Relaxed structures from a DFT study of an adlayer of SiH on Si-terminated tetragonal WSi2(112)

They can include metastable forms and reference structures, such as a clean host or a free molecule. Learned potentials proposed many of the starting structures, and made any amorphous part.

A slab (H9Si69W24), relaxed in rev-vdW-DF2 with the first 48 atoms held:
102
Lattice="12.8777 0 0 -3.2607 9.6582 0 0 0 25" pbc="T T F"
Si 3.079 3.092 6
Si 9.518 3.092 6
Si -0.154 6.311 6
Si 6.285 6.311 6
Si 3.051 9.531 6
Si 9.49 9.531 6
Si 5.51 2.3 6.67
Si 11.949 2.3 6.67
Si 2.276 5.519 6.67
Si 8.715 5.519 6.67
Si -0.957 8.739 6.67
Si 5.482 8.739 6.67
W 1.479 1.485 7.322
W 7.918 1.485 7.322
W 4.685 4.705 7.322
W 11.124 4.705 7.322
W 1.451 7.924 7.322
W 7.89 7.924 7.322
Si 3.887 0.671 7.973
Si 10.326 0.671 7.973
Si 0.654 3.89 7.973
Si 7.093 3.89 7.973
Si 3.86 7.109 7.973
Si 10.299 7.109 7.973
Si 3.085 3.098 8.643
Si 9.524 3.098 8.643
Si -0.148 6.317 8.643
Si 6.29 6.317 8.643
Si 3.057 9.537 8.643
Si 9.496 9.537 8.643
W 5.493 2.283 9.294
W 11.932 2.283 9.294
W 2.26 5.503 9.294
W 8.699 5.503 9.294
W -0.973 8.722 9.294
W 5.465 8.722 9.294
Si 1.462 1.468 9.946
Si 7.901 1.468 9.946
Si 4.668 4.688 9.946
Si 11.107 4.688 9.946
Si 1.435 7.907 9.946
Si 7.874 7.907 9.946
Si 3.893 0.676 10.616
Si 10.332 0.676 10.616
Si 0.66 3.896 10.616
Si 7.099 3.896 10.616
Si 3.866 7.115 10.616
Si 10.304 7.115 10.616
W 3.079 3.106 11.22
W 9.534 3.093 11.313
W -0.146 6.306 11.332
W 6.276 6.316 11.255
W 3.063 9.528 11.322
W 9.489 9.534 11.312
Si 8.733 5.504 11.935
Si 5.454 8.734 11.945
Si 11.947 2.275 11.955
Si 2.254 5.481 11.958
Si -0.983 8.732 11.999
Si 5.455 2.308 12.052
Si 1.541 1.541 12.527
Si 7.894 1.477 12.586
Si 4.673 4.688 12.6
Si 11.128 4.684 12.615
Si 1.421 7.929 12.609
Si 7.84 7.872 12.593
W 7.153 3.93 13.145
W 3.882 0.7 13.163
W 10.355 0.706 13.19
W 0.694 3.875 13.237
W 3.89 7.118 13.174
W 10.302 7.12 13.167
Si 6.237 6.15 13.848
Si 9.337 2.886 13.996
Si -0.347 6.213 14.004
Si 2.865 9.379 13.996
Si 9.236 9.271 14.114
Si 2.733 5.038 14.443
Si 5.878 8.364 14.451
Si 12.137 2.069 14.561
Si 8.756 5.518 14.601
Si 5.676 2.572 14.721
Si -0.892 8.935 14.681
Si 2.399 2.208 14.78
Si 2.835 7.178 15.508
Si 9.321 0.692 15.597
Si -0.342 4.216 15.552
Si 9.102 7.525 15.667
Si 7.008 0.982 15.812
Si 10.229 4.15 15.823
Si 0.556 7.473 15.835
Si 0.873 0.782 15.888
Si 3.919 3.58 15.881
H 10.295 7.439 16.605
H 3.695 7.269 16.738
H 10.223 0.733 16.798
H 0.499 4.207 16.798
H 6.434 0.333 17.046
H 9.726 3.495 17.082
H 0.028 6.861 17.108
H 0.519 0.539 17.326
H 4.002 3.986 17.33

A slab (H9Si69W24), relaxed in rev-vdW-DF2 with the first 48 atoms held:
102
Lattice="12.8777 0 0 -3.2607 9.6582 0 0 0 25" pbc="T T F"
Si 3.079 3.092 6
Si 9.518 3.092 6
Si -0.154 6.311 6
Si 6.285 6.311 6
Si 3.051 9.531 6
Si 9.49 9.531 6
Si 5.51 2.3 6.67
Si 11.949 2.3 6.67
Si 2.276 5.519 6.67
Si 8.715 5.519 6.67
Si -0.957 8.739 6.67
Si 5.482 8.739 6.67
W 1.479 1.485 7.322
W 7.918 1.485 7.322
W 4.685 4.705 7.322
W 11.124 4.705 7.322
W 1.451 7.924 7.322
W 7.89 7.924 7.322
Si 3.887 0.671 7.973
Si 10.326 0.671 7.973
Si 0.654 3.89 7.973
Si 7.093 3.89 7.973
Si 3.86 7.109 7.973
Si 10.299 7.109 7.973
Si 3.085 3.098 8.643
Si 9.524 3.098 8.643
Si -0.148 6.317 8.643
Si 6.29 6.317 8.643
Si 3.057 9.537 8.643
Si 9.496 9.537 8.643
W 5.493 2.283 9.294
W 11.932 2.283 9.294
W 2.26 5.503 9.294
W 8.699 5.503 9.294
W -0.973 8.722 9.294
W 5.465 8.722 9.294
Si 1.462 1.468 9.946
Si 7.901 1.468 9.946
Si 4.668 4.688 9.946
Si 11.107 4.688 9.946
Si 1.435 7.907 9.946
Si 7.874 7.907 9.946
Si 3.893 0.676 10.616
Si 10.332 0.676 10.616
Si 0.66 3.896 10.616
Si 7.099 3.896 10.616
Si 3.866 7.115 10.616
Si 10.304 7.115 10.616
W 3.093 3.087 11.285
W 9.492 3.099 11.317
W 6.281 6.311 11.252
W 3.063 9.515 11.322
W 9.486 9.5 11.26
W -0.178 6.335 11.386
Si 5.495 2.282 11.877
Si 11.9 2.269 12.018
Si 2.271 5.501 11.96
Si 8.655 5.531 11.986
Si -0.987 8.718 11.971
Si 5.476 8.668 11.959
Si 7.88 1.491 12.532
Si 4.693 4.689 12.543
Si 11.138 4.655 12.542
Si 1.477 1.506 12.556
Si 1.47 7.912 12.621
Si 7.868 7.915 12.64
W 0.701 3.898 13.124
W 3.94 0.679 13.22
W 7.1 3.89 13.219
W 10.274 0.678 13.253
W 3.917 7.092 13.289
W 10.284 7.181 13.412
Si 9.511 9.644 13.731
Si 3.105 3.005 13.878
Si 9.492 3.075 13.914
Si -0.159 6.106 13.994
Si 2.998 9.394 13.953
Si 5.585 2.201 14.435
Si 5.842 5.803 14.407
Si 2.451 5.127 14.574
Si 5.83 8.391 14.642
Si 8.402 5.573 14.69
Si -0.733 8.734 14.703
Si 8.248 0.862 14.945
Si 0.413 2.168 14.977
Si 10.632 4.989 14.961
Si 11.477 0.771 15.594
Si 2.505 1.196 15.555
Si 2.937 7.09 15.673
Si 9.331 8.17 15.709
Si 5.898 3.95 15.85
Si 0.649 7.326 15.892
Si 7.228 7.144 16.084
H 8.17 1.652 16.216
H 11.249 4.728 16.299
H 10.615 0.831 16.846
H 3.365 1.397 16.774
H 7.101 3.868 16.764
H 3.757 7.06 16.931
H 10.156 7.993 16.959
H 0.04 6.602 17.062
H 6.831 6.856 17.501

A slab (H9Si69W24), relaxed in rev-vdW-DF2 with the first 48 atoms held:
102
Lattice="12.8777 0 0 -3.2607 9.6582 0 0 0 25" pbc="T T F"
Si 3.079 3.092 6
Si 9.518 3.092 6
Si -0.154 6.311 6
Si 6.285 6.311 6
Si 3.051 9.531 6
Si 9.49 9.531 6
Si 5.51 2.3 6.67
Si 11.949 2.3 6.67
Si 2.276 5.519 6.67
Si 8.715 5.519 6.67
Si -0.957 8.739 6.67
Si 5.482 8.739 6.67
W 1.479 1.485 7.322
W 7.918 1.485 7.322
W 4.685 4.705 7.322
W 11.124 4.705 7.322
W 1.451 7.924 7.322
W 7.89 7.924 7.322
Si 3.887 0.671 7.973
Si 10.326 0.671 7.973
Si 0.654 3.89 7.973
Si 7.093 3.89 7.973
Si 3.86 7.109 7.973
Si 10.299 7.109 7.973
Si 3.085 3.098 8.643
Si 9.524 3.098 8.643
Si -0.148 6.317 8.643
Si 6.29 6.317 8.643
Si 3.057 9.537 8.643
Si 9.496 9.537 8.643
W 5.493 2.283 9.294
W 11.932 2.283 9.294
W 2.26 5.503 9.294
W 8.699 5.503 9.294
W -0.973 8.722 9.294
W 5.465 8.722 9.294
Si 1.462 1.468 9.946
Si 7.901 1.468 9.946
Si 4.668 4.688 9.946
Si 11.107 4.688 9.946
Si 1.435 7.907 9.946
Si 7.874 7.907 9.946
Si 3.893 0.676 10.616
Si 10.332 0.676 10.616
Si 0.66 3.896 10.616
Si 7.099 3.896 10.616
Si 3.866 7.115 10.616
Si 10.304 7.115 10.616
W 3.068 3.096 11.233
W 9.526 3.11 11.298
W -0.15 6.305 11.335
W 6.267 6.31 11.342
W 3.053 9.548 11.335
W 9.506 9.517 11.305
Si 11.951 2.283 11.937
Si 8.722 5.521 11.92
Si 2.259 5.497 11.975
Si -0.98 8.707 11.991
Si 5.449 8.718 12.011
Si 5.445 2.314 12.062
Si 1.518 1.512 12.521
Si 7.904 1.493 12.585
Si 11.108 4.678 12.607
Si 1.435 7.912 12.622
Si 7.852 7.905 12.578
Si 4.67 4.614 12.717
W 3.858 0.654 13.14
W 10.361 0.701 13.104
W 0.65 3.87 13.205
W 7.183 3.954 13.175
W 10.32 7.108 13.213
W 3.862 7.155 13.211
Si 9.417 2.885 13.925
Si -0.314 6.177 13.994
Si 6.141 6.168 13.962
Si 9.267 9.343 13.995
Si 2.881 9.426 13.962
Si 2.784 4.903 14.377
Si 8.851 5.419 14.537
Si 12.041 2.049 14.56
Si 2.331 2.473 14.63
Si -0.802 8.879 14.707
Si 5.742 9.065 14.772
Si 6.53 2.683 15.136
Si 4.439 1.684 15.333
Si -0.33 4.154 15.548
Si 2.875 6.905 15.579
Si 9.298 7.562 15.573
Si 0.997 0.82 15.791
Si 10.252 4.093 15.846
Si 6.971 7.373 15.807
Si 7.405 0.677 15.88
Si 0.605 7.362 15.852
H 4.085 1.108 16.681
H 0.526 4.115 16.782
H 3.685 6.931 16.844
H 10.135 7.478 16.817
H 6.62 0.048 17.005
H 9.719 3.305 17.013
H 6.485 6.629 17.022
H -0.023 6.773 17.09
H 0.554 0.616 17.216

A slab (H9Si69W24), relaxed in rev-vdW-DF2 with the first 48 atoms held:
102
Lattice="12.8777 0 0 -3.2607 9.6582 0 0 0 25" pbc="T T F"
Si 3.079 3.092 6
Si 9.518 3.092 6
Si -0.154 6.311 6
Si 6.285 6.311 6
Si 3.051 9.531 6
Si 9.49 9.531 6
Si 5.51 2.3 6.67
Si 11.949 2.3 6.67
Si 2.276 5.519 6.67
Si 8.715 5.519 6.67
Si -0.957 8.739 6.67
Si 5.482 8.739 6.67
W 1.479 1.485 7.322
W 7.918 1.485 7.322
W 4.685 4.705 7.322
W 11.124 4.705 7.322
W 1.451 7.924 7.322
W 7.89 7.924 7.322
Si 3.887 0.671 7.973
Si 10.326 0.671 7.973
Si 0.654 3.89 7.973
Si 7.093 3.89 7.973
Si 3.86 7.109 7.973
Si 10.299 7.109 7.973
Si 3.085 3.098 8.643
Si 9.524 3.098 8.643
Si -0.148 6.317 8.643
Si 6.29 6.317 8.643
Si 3.057 9.537 8.643
Si 9.496 9.537 8.643
W 5.493 2.283 9.294
W 11.932 2.283 9.294
W 2.26 5.503 9.294
W 8.699 5.503 9.294
W -0.973 8.722 9.294
W 5.465 8.722 9.294
Si 1.462 1.468 9.946
Si 7.901 1.468 9.946
Si 4.668 4.688 9.946
Si 11.107 4.688 9.946
Si 1.435 7.907 9.946
Si 7.874 7.907 9.946
Si 3.893 0.676 10.616
Si 10.332 0.676 10.616
Si 0.66 3.896 10.616
Si 7.099 3.896 10.616
Si 3.866 7.115 10.616
Si 10.304 7.115 10.616
W -0.152 6.298 11.218
W 3.076 3.091 11.311
W 9.511 3.119 11.345
W 6.282 6.286 11.341
W 3.041 9.535 11.319
W 9.499 9.537 11.322
Si 11.945 2.293 11.935
Si 2.254 5.512 11.892
Si -0.964 8.747 11.918
Si 5.459 8.732 11.889
Si 5.494 2.255 11.956
Si 8.696 5.493 12.05
Si 1.462 1.47 12.594
Si 7.9 1.453 12.607
Si 11.127 4.716 12.591
Si 1.4 7.902 12.636
Si 7.912 7.89 12.629
Si 4.697 4.681 12.688
W 10.351 0.677 13.123
W 3.901 0.672 13.241
W 0.672 3.943 13.242
W 3.847 7.168 13.208
W 10.384 7.155 13.153
W 7.133 3.842 13.335
Si -0.169 6.264 13.709
Si 6.15 6.524 13.872
Si 9.442 2.888 14.002
Si 9.339 9.322 13.955
Si 2.853 9.371 14.071
Si 2.81 2.846 14.169
Si 2.68 5.198 14.372
Si 5.211 2.557 14.487
Si 5.54 8.952 14.492
Si 11.946 2.383 14.577
Si -0.628 8.414 14.656
Si 9.511 5.803 14.992
Si 7.298 5.418 15.44
Si 2.713 0.999 15.662
Si 7.18 2.679 15.7
Si 0.134 4.706 15.738
Si 2.825 7.133 15.656
Si 0.384 0.892 15.827
Si 10.698 4.026 15.943
Si 7.407 0.403 15.978
Si 0.548 7.077 16.251
H 6.538 5.517 16.726
H 0.824 3.89 16.816
H 3.767 6.943 16.811
H 3.576 0.986 16.891
H 12.679 0.173 17.013
H 7.259 3.353 17.038
H 10.122 3.425 17.195
H 3.582 9.596 17.291
H 0.425 7.336 17.736

A slab (H12Si72W24), relaxed in rev-vdW-DF2 with the first 48 atoms held:
108
Lattice="12.8777 0 0 -3.2607 9.6582 0 0 0 25" pbc="T T F"
Si 3.079 3.092 6
Si 9.518 3.092 6
Si -0.154 6.311 6
Si 6.285 6.311 6
Si 3.051 9.531 6
Si 9.49 9.531 6
Si 5.51 2.3 6.67
Si 11.949 2.3 6.67
Si 2.276 5.519 6.67
Si 8.715 5.519 6.67
Si -0.957 8.739 6.67
Si 5.482 8.739 6.67
W 1.479 1.485 7.322
W 7.918 1.485 7.322
W 4.685 4.705 7.322
W 11.124 4.705 7.322
W 1.451 7.924 7.322
W 7.89 7.924 7.322
Si 3.887 0.671 7.973
Si 10.326 0.671 7.973
Si 0.654 3.89 7.973
Si 7.093 3.89 7.973
Si 3.86 7.109 7.973
Si 10.299 7.109 7.973
Si 3.085 3.098 8.643
Si 9.524 3.098 8.643
Si -0.148 6.317 8.643
Si 6.29 6.317 8.643
Si 3.057 9.537 8.643
Si 9.496 9.537 8.643
W 5.493 2.283 9.294
W 11.932 2.283 9.294
W 2.26 5.503 9.294
W 8.699 5.503 9.294
W -0.973 8.722 9.294
W 5.465 8.722 9.294
Si 1.462 1.468 9.946
Si 7.901 1.468 9.946
Si 4.668 4.688 9.946
Si 11.107 4.688 9.946
Si 1.435 7.907 9.946
Si 7.874 7.907 9.946
Si 3.893 0.676 10.616
Si 10.332 0.676 10.616
Si 0.66 3.896 10.616
Si 7.099 3.896 10.616
Si 3.866 7.115 10.616
Si 10.304 7.115 10.616
W -0.163 6.293 11.227
W 6.276 6.293 11.227
W 3.079 3.093 11.324
W 9.518 3.093 11.324
W 3.05 9.533 11.344
W 9.489 9.533 11.344
Si 2.265 5.509 11.921
Si 8.704 5.509 11.922
Si -0.98 8.724 11.928
Si 5.459 8.724 11.928
Si 5.501 2.271 11.977
Si 11.939 2.271 11.977
Si 1.467 1.465 12.592
Si 7.906 1.465 12.592
Si 4.689 4.695 12.609
Si 11.128 4.695 12.609
Si 1.41 7.885 12.627
Si 7.849 7.885 12.627
W 3.914 0.658 13.216
W 10.352 0.658 13.216
W 3.891 7.129 13.21
W 10.33 7.129 13.211
W 0.712 3.959 13.278
W 7.151 3.959 13.278
Si -0.199 6.266 13.725
Si 6.24 6.266 13.725
Si 2.906 2.835 14.065
Si 9.345 2.836 14.065
Si 2.871 9.362 14.056
Si 9.31 9.363 14.056
Si 5.56 2.406 14.632
Si 12 2.405 14.633
Si 2.701 5.25 14.575
Si 9.139 5.25 14.576
Si -0.616 8.436 14.609
Si 5.822 8.437 14.609
Si 2.824 1.009 15.601
Si 9.262 1.01 15.601
Si 2.785 7.395 15.596
Si 9.224 7.395 15.597
Si 0.06 4.769 15.752
Si 6.498 4.77 15.752
Si 0.513 0.963 15.886
Si 6.951 0.963 15.886
Si 4.22 3.993 15.941
Si 10.66 3.994 15.941
Si 0.532 7.129 16.241
Si 6.97 7.129 16.241
H 3.683 0.934 16.831
H 10.121 0.935 16.831
H 3.737 7.386 16.763
H 10.176 7.385 16.763
H 0.714 3.98 16.873
H 7.149 3.979 16.874
H 0.035 0.409 17.2
H 6.471 0.41 17.2
H 3.706 3.588 17.294
H 10.148 3.589 17.294
H 0.43 7.418 17.721
H 6.869 7.418 17.722

A slab (H12Si72W24), relaxed in rev-vdW-DF2 with the first 48 atoms held:
108
Lattice="12.8777 0 0 -3.2607 9.6582 0 0 0 25" pbc="T T F"
Si 3.079 3.092 6
Si 9.518 3.092 6
Si -0.154 6.311 6
Si 6.285 6.311 6
Si 3.051 9.531 6
Si 9.49 9.531 6
Si 5.51 2.3 6.67
Si 11.949 2.3 6.67
Si 2.276 5.519 6.67
Si 8.715 5.519 6.67
Si -0.957 8.739 6.67
Si 5.482 8.739 6.67
W 1.479 1.485 7.322
W 7.918 1.485 7.322
W 4.685 4.705 7.322
W 11.124 4.705 7.322
W 1.451 7.924 7.322
W 7.89 7.924 7.322
Si 3.887 0.671 7.973
Si 10.326 0.671 7.973
Si 0.654 3.89 7.973
Si 7.093 3.89 7.973
Si 3.86 7.109 7.973
Si 10.299 7.109 7.973
Si 3.085 3.098 8.643
Si 9.524 3.098 8.643
Si -0.148 6.317 8.643
Si 6.29 6.317 8.643
Si 3.057 9.537 8.643
Si 9.496 9.537 8.643
W 5.493 2.283 9.294
W 11.932 2.283 9.294
W 2.26 5.503 9.294
W 8.699 5.503 9.294
W -0.973 8.722 9.294
W 5.465 8.722 9.294
Si 1.462 1.468 9.946
Si 7.901 1.468 9.946
Si 4.668 4.688 9.946
Si 11.107 4.688 9.946
Si 1.435 7.907 9.946
Si 7.874 7.907 9.946
Si 3.893 0.676 10.616
Si 10.332 0.676 10.616
Si 0.66 3.896 10.616
Si 7.099 3.896 10.616
Si 3.866 7.115 10.616
Si 10.304 7.115 10.616
W -0.163 6.311 11.232
W 3.046 9.514 11.232
W 9.487 9.518 11.215
W 3.074 3.078 11.317
W 6.283 6.297 11.291
W 9.509 3.114 11.37
Si 5.5 2.283 11.894
Si 11.943 2.281 11.944
Si 2.281 5.515 11.937
Si -0.974 8.745 11.918
Si 5.475 8.725 11.916
Si 8.706 5.523 11.976
Si 11.139 4.723 12.6
Si 1.443 7.887 12.646
Si 1.446 1.445 12.655
Si 7.86 1.405 12.659
Si 4.69 4.633 12.729
Si 7.869 7.91 12.709
W 3.958 0.651 13.207
W 10.342 0.689 13.184
W 0.681 3.948 13.226
W 3.925 7.152 13.241
W 7.117 3.92 13.281
W 10.331 7.213 13.293
Si -0.203 6.256 13.731
Si 6.286 6.213 13.847
Si 3.043 9.358 13.83
Si 9.446 9.6 13.755
Si 2.97 2.912 13.986
Si 9.42 2.991 14.014
Si 5.907 1.896 14.445
Si 2.753 5.136 14.455
Si 6.013 8.463 14.646
Si -0.701 2.244 14.665
Si 9.088 5.478 14.735
Si -0.462 8.437 14.652
Si 9.187 1.096 15.546
Si 2.811 1.114 15.566
Si 0.12 4.737 15.729
Si 2.919 7.055 15.707
Si 9.667 8.121 15.778
Si 6.561 3.974 15.898
Si 10.737 3.972 15.852
Si 0.562 0.822 16.174
H 5.097 4.05 16.28
Si 0.631 7.09 16.277
Si 7.097 1.756 16.451
Si 7.372 7.912 16.517
H 10.221 1.133 16.636
H 3.754 1.23 16.735
H 0.813 3.961 16.834
Si 7.854 5.677 16.786
H 3.846 6.925 16.885
H -2.443 7.402 16.876
H 10.167 3.543 17.174
H 6.648 0.957 17.641
H 0.454 1.099 17.657
H 0.463 7.37 17.751
H 7.208 8.659 17.813
H 8.596 5.402 18.062

A slab (H12Si72W24), relaxed in rev-vdW-DF2 with the first 48 atoms held:
108
Lattice="12.8777 0 0 -3.2607 9.6582 0 0 0 25" pbc="T T F"
Si 3.079 3.092 6
Si 9.518 3.092 6
Si -0.154 6.311 6
Si 6.285 6.311 6
Si 3.051 9.531 6
Si 9.49 9.531 6
Si 5.51 2.3 6.67
Si 11.949 2.3 6.67
Si 2.276 5.519 6.67
Si 8.715 5.519 6.67
Si -0.957 8.739 6.67
Si 5.482 8.739 6.67
W 1.479 1.485 7.322
W 7.918 1.485 7.322
W 4.685 4.705 7.322
W 11.124 4.705 7.322
W 1.451 7.924 7.322
W 7.89 7.924 7.322
Si 3.887 0.671 7.973
Si 10.326 0.671 7.973
Si 0.654 3.89 7.973
Si 7.093 3.89 7.973
Si 3.86 7.109 7.973
Si 10.299 7.109 7.973
Si 3.085 3.098 8.643
Si 9.524 3.098 8.643
Si -0.148 6.317 8.643
Si 6.29 6.317 8.643
Si 3.057 9.537 8.643
Si 9.496 9.537 8.643
W 5.493 2.283 9.294
W 11.932 2.283 9.294
W 2.26 5.503 9.294
W 8.699 5.503 9.294
W -0.973 8.722 9.294
W 5.465 8.722 9.294
Si 1.462 1.468 9.946
Si 7.901 1.468 9.946
Si 4.668 4.688 9.946
Si 11.107 4.688 9.946
Si 1.435 7.907 9.946
Si 7.874 7.907 9.946
Si 3.893 0.676 10.616
Si 10.332 0.676 10.616
Si 0.66 3.896 10.616
Si 7.099 3.896 10.616
Si 3.866 7.115 10.616
Si 10.304 7.115 10.616
W -0.159 6.295 11.213
W 6.279 6.302 11.243
W 3.075 3.078 11.307
W 3.053 9.518 11.342
W 9.477 9.558 11.341
W 9.535 3.095 11.357
Si 2.263 5.5 11.905
Si -0.958 8.746 11.918
Si 5.469 8.726 11.919
Si 5.505 2.257 11.979
Si 11.941 2.295 11.968
Si 8.694 5.504 12.042
Si 1.458 1.46 12.596
Si 4.689 4.678 12.608
Si 11.121 4.726 12.624
Si 1.419 7.877 12.627
Si 7.925 1.46 12.651
Si 7.862 7.889 12.697
W 3.928 0.649 13.231
W 7.08 3.871 13.196
W 3.868 7.094 13.163
W 10.366 7.181 13.155
W 10.319 0.707 13.284
W 0.737 3.957 13.268
Si -0.187 6.261 13.699
Si 6.283 6.197 13.773
Si 2.926 2.812 14.039
Si 9.36 3.05 14.004
Si 2.943 9.362 14.042
Si 9.335 9.354 13.982
Si 5.729 8.353 14.473
Si 5.597 2.312 14.644
Si 12.003 2.441 14.596
Si 2.764 5.208 14.558
Si -0.666 8.41 14.634
Si 9.513 6.203 15.197
Si 2.748 7.37 15.546
Si 2.798 0.969 15.607
Si 6.651 4.559 15.739
Si 0.119 4.706 15.724
Si 0.48 0.945 15.831
Si 9.587 0.876 15.805
Si 7.156 0.98 15.872
Si 10.593 4.251 15.904
Si 4.324 3.979 15.954
Si 0.516 7.079 16.225
H 10.222 1.923 16.676
H 7.197 3.494 16.699
Si 7.736 6.491 16.711
H 3.684 7.341 16.714
H 3.645 0.919 16.844
Si 6.334 8.386 16.751
H 0.717 3.906 16.867
H -0.06 0.216 17.033
H 6.543 0.384 17.118
H 3.758 3.572 17.287
H 10.144 3.869 17.283
H 0.436 7.345 17.712
H 5.317 8.139 17.828
H 8.227 6.122 18.088

A slab (H12Si72W24), relaxed in rev-vdW-DF2 with the first 48 atoms held:
108
Lattice="12.8777 0 0 -3.2607 9.6582 0 0 0 25" pbc="T T F"
Si 3.079 3.092 6
Si 9.518 3.092 6
Si -0.154 6.311 6
Si 6.285 6.311 6
Si 3.051 9.531 6
Si 9.49 9.531 6
Si 5.51 2.3 6.67
Si 11.949 2.3 6.67
Si 2.276 5.519 6.67
Si 8.715 5.519 6.67
Si -0.957 8.739 6.67
Si 5.482 8.739 6.67
W 1.479 1.485 7.322
W 7.918 1.485 7.322
W 4.685 4.705 7.322
W 11.124 4.705 7.322
W 1.451 7.924 7.322
W 7.89 7.924 7.322
Si 3.887 0.671 7.973
Si 10.326 0.671 7.973
Si 0.654 3.89 7.973
Si 7.093 3.89 7.973
Si 3.86 7.109 7.973
Si 10.299 7.109 7.973
Si 3.085 3.098 8.643
Si 9.524 3.098 8.643
Si -0.148 6.317 8.643
Si 6.29 6.317 8.643
Si 3.057 9.537 8.643
Si 9.496 9.537 8.643
W 5.493 2.283 9.294
W 11.932 2.283 9.294
W 2.26 5.503 9.294
W 8.699 5.503 9.294
W -0.973 8.722 9.294
W 5.465 8.722 9.294
Si 1.462 1.468 9.946
Si 7.901 1.468 9.946
Si 4.668 4.688 9.946
Si 11.107 4.688 9.946
Si 1.435 7.907 9.946
Si 7.874 7.907 9.946
Si 3.893 0.676 10.616
Si 10.332 0.676 10.616
Si 0.66 3.896 10.616
Si 7.099 3.896 10.616
Si 3.866 7.115 10.616
Si 10.304 7.115 10.616
W 3.065 3.088 11.232
W 9.485 9.534 11.238
W 9.502 3.074 11.278
W -0.162 6.312 11.336
W 6.301 6.309 11.314
W 3.051 9.525 11.331
Si 5.478 2.291 11.893
Si 2.259 5.518 11.933
Si 8.712 5.492 11.893
Si 5.486 8.711 11.906
Si 11.942 2.266 11.963
Si -1.02 8.729 11.972
Si 1.463 1.474 12.553
Si 11.084 4.649 12.632
Si 1.443 7.94 12.624
Si 7.932 7.97 12.584
Si 7.944 1.47 12.693
Si 4.646 4.673 12.708
W 3.867 0.719 13.226
W 0.677 3.918 13.231
W 7.071 3.895 13.247
W 3.901 7.122 13.221
W 10.312 7.102 13.248
W 10.407 0.695 13.296
Si 2.987 3.036 13.739
Si 9.444 3.175 13.865
Si 6.224 6.317 13.899
Si -0.16 6.241 13.956
Si 2.994 9.447 14.027
Si 5.696 2.104 14.407
Si 8.497 5.672 14.478
Si 5.456 8.877 14.51
Si -0.517 1.922 14.629
Si -1.046 8.89 14.634
Si 2.78 5.228 14.693
Si 9.028 8.831 14.698
Si -0.578 4.186 15.488
Si 10.669 5.872 15.472
Si 2.771 7.571 15.548
Si 3.407 1.556 15.731
Si 10.188 1.6 15.731
Si 6.358 4.105 15.835
Si 0.483 7.547 15.853
Si 1.061 0.836 16.008
Si 4.005 3.876 16.261
H 9.678 2.854 16.399
H 6.936 3.003 16.718
H -2.206 6.721 16.718
Si 6.079 9.29 16.747
H 4.011 0.668 16.814
H 0.185 4.177 16.791
Si 7.877 5.768 16.777
H 3.616 7.636 16.79
Si 8.081 8.092 16.831
H 0.15 6.923 17.181
H 0.675 0.568 17.432
H 3.763 4.061 17.741
H 8.718 5.083 17.824
H 8.889 8.512 18.023
H 5.226 9.264 17.986

A slab (H13Si73W24), relaxed in rev-vdW-DF2 with the first 48 atoms held:
110
Lattice="12.8777 0 0 -3.2607 9.6582 0 0 0 25" pbc="T T F"
Si 3.079 3.092 6
Si 9.518 3.092 6
Si -0.154 6.311 6
Si 6.285 6.311 6
Si 3.051 9.531 6
Si 9.49 9.531 6
Si 5.51 2.3 6.67
Si 11.949 2.3 6.67
Si 2.276 5.519 6.67
Si 8.715 5.519 6.67
Si -0.957 8.739 6.67
Si 5.482 8.739 6.67
W 1.479 1.485 7.322
W 7.918 1.485 7.322
W 4.685 4.705 7.322
W 11.124 4.705 7.322
W 1.451 7.924 7.322
W 7.89 7.924 7.322
Si 3.887 0.671 7.973
Si 10.326 0.671 7.973
Si 0.654 3.89 7.973
Si 7.093 3.89 7.973
Si 3.86 7.109 7.973
Si 10.299 7.109 7.973
Si 3.085 3.098 8.643
Si 9.524 3.098 8.643
Si -0.148 6.317 8.643
Si 6.29 6.317 8.643
Si 3.057 9.537 8.643
Si 9.496 9.537 8.643
W 5.493 2.283 9.294
W 11.932 2.283 9.294
W 2.26 5.503 9.294
W 8.699 5.503 9.294
W -0.973 8.722 9.294
W 5.465 8.722 9.294
Si 1.462 1.468 9.946
Si 7.901 1.468 9.946
Si 4.668 4.688 9.946
Si 11.107 4.688 9.946
Si 1.435 7.907 9.946
Si 7.874 7.907 9.946
Si 3.893 0.676 10.616
Si 10.332 0.676 10.616
Si 0.66 3.896 10.616
Si 7.099 3.896 10.616
Si 3.866 7.115 10.616
Si 10.304 7.115 10.616
W -0.169 6.3 11.233
W 9.484 9.523 11.219
W 3.073 3.083 11.309
W 6.292 6.295 11.288
W 3.054 9.52 11.324
W 9.514 3.117 11.364
Si 5.503 2.261 11.937
Si 2.274 5.501 11.93
Si -0.99 8.729 11.912
Si 5.466 8.724 11.942
Si 11.946 2.293 11.957
Si 8.704 5.523 11.973
Si 1.438 1.435 12.626
Si 7.907 1.458 12.612
Si 4.683 4.679 12.624
Si 11.144 4.715 12.608
Si 1.422 7.875 12.61
Si 7.874 7.904 12.698
W 3.906 0.642 13.191
W 10.369 0.692 13.185
W 3.896 7.104 13.206
W 7.104 3.919 13.275
W 0.727 3.954 13.284
W 10.321 7.2 13.289
Si -0.208 6.242 13.727
Si 6.239 6.221 13.847
Si 9.45 9.587 13.756
Si 2.935 2.841 14.047
Si 9.367 2.998 14.039
Si 2.893 9.339 14.012
Si 5.455 2.286 14.512
Si 2.722 5.25 14.589
Si -0.529 8.402 14.62
Si 6.113 8.454 14.638
Si -0.714 2.233 14.699
Si 9.078 5.474 14.763
Si 9.205 1.137 15.49
Si 2.816 1.011 15.586
Si 2.83 7.42 15.594
Si 6.906 1.007 15.844
Si 6.481 4.221 15.807
Si 0.102 4.738 15.754
Si 9.729 8.114 15.774
Si 10.708 3.971 15.875
Si 4.133 3.908 15.987
Si 0.566 0.812 16.185
Si 0.591 7.094 16.26
Si 7.448 8.031 16.537
H 3.775 0.906 16.74
H 10.068 1.189 16.712
H 6.915 3.05 16.729
Si 7.817 5.803 16.805
H 3.785 7.425 16.756
H 0.748 3.953 16.881
H -2.42 7.377 16.89
H 6.452 0.435 17.158
H 10.144 3.589 17.213
H 3.613 3.481 17.331
H 0.466 1.059 17.673
H 0.485 7.4 17.735
H 7.315 8.816 17.81
H 8.472 5.367 18.083
